Relaxed surfaces of AlTeI (Pbca)

Miller indices refer to the conventional cell with roughly a = 7.3 Å, b = 7.0 Å, c = 18.6 Å. A slab's termination, or an adsorbate's site, needn't be the most stable one. Unless it was free, the lattice is the bulk crystal's, which may come from another functional.

A (001) slab (8 Al, 8 I and 8 Te atoms), relaxed in r2SCAN:
24
Lattice="6.9351 0 0 0 7.3042 0 0 0 29.745" pbc="T T F"
I 5.142 0.392 7.101
I 1.674 3.26 7.101
Te 5.126 4.145 9.15
Te 1.659 6.811 9.15
Al 2.451 4.273 9.25
Al 5.918 6.683 9.25
Al 2.446 0.62 11.419
Al 5.913 3.032 11.419
Te 5.121 0.494 11.517
Te 1.653 3.158 11.517
I 5.125 4.061 13.557
I 1.657 6.896 13.557
I 5.278 0.409 16.188
I 1.81 3.243 16.188
Te 5.282 4.146 18.228
Te 1.814 6.81 18.228
Al 1.022 4.272 18.326
Al 4.489 6.684 18.326
Al 1.017 0.621 20.495
Al 4.484 3.031 20.495
Te 5.277 0.493 20.595
Te 1.809 3.159 20.595
I 5.261 4.044 22.644
I 1.793 6.912 22.644
